Relaxed point defects in Ta5Sn6Ni6 (Cm)

Each is one defect in a periodic cell, named by the atoms that it adds and removes. Nearby atoms may have rearranged, and its site needn't be the most stable one. Unless it was free, the lattice is the bulk crystal's, which may come from another functional.

One interstitial H atom (HNi18Sn18Ta15), relaxed in r2SCAN with the lattice free:
52
Lattice="1.1918 -6.2859 6.8406 1.212 6.295 6.8454 -12.0714 -0.0221 -6.8335" pbc="T T T"
Ta -9.598 0.005 -3.458
Ni -7.236 -0.071 -2.757
Ni -10.859 -2.109 -2.584
Ni -10.849 2.053 -2.561
Sn -8.396 -2.044 -1.658
Sn -4.921 0.022 -1.705
Sn -8.384 1.927 -1.555
Ta -7.24 -4.215 0.033
Ta -10.87 -2.102 -0.007
Ni -8.542 -2.274 0.877
Ni -4.637 0.012 0.87
Ni -8.533 2.236 0.934
Sn -6.127 -1.875 1.547
Sn -2.203 -0.006 1.549
Sn -9.759 -4.369 1.622
Sn -9.458 -0.035 1.58
Sn -6.109 1.935 1.633
Sn -9.731 4.334 1.641
H -6.862 -4.025 2.767
Ta -5.081 -4.159 3.307
Ta -8.393 -2.208 3.383
Ta -1.216 -2.125 3.386
Ta -4.803 -0.015 3.394
Ta -8.456 2.092 3.412
Ta -1.207 2.107 3.385
Ta -4.824 4.153 3.397
Ni -9.636 -0.04 4.08
Ni -2.404 -0.008 4.064
Ni -2.394 4.192 4.246
Ni -2.383 -4.203 4.257
Ni -6.039 -2.043 4.292
Ni -6.025 2.076 4.269
Sn 0.07 -4.296 5.182
Sn -3.572 -2.04 5.158
Sn -7.354 0.001 5.197
Sn -0.101 -0.002 5.174
Sn -3.556 1.998 5.167
Sn 0.092 4.272 5.169
Ta -2.406 -4.2 6.814
Ta -6.038 -2.1 6.833
Ta -2.394 4.2 6.815
Ta 1.201 2.087 6.854
Ni -0.083 -4.029 7.725
Ni -3.702 -2.279 7.721
Ni -7.066 -0.021 7.744
Ni 0.163 0.008 7.739
Ni -3.696 2.277 7.673
Ni -0.072 4.028 7.728
Sn -4.602 -0.035 8.373
Sn -1.297 -1.944 8.461
Sn -1.325 1.957 8.506
Ta 0.029 0.003 10.229
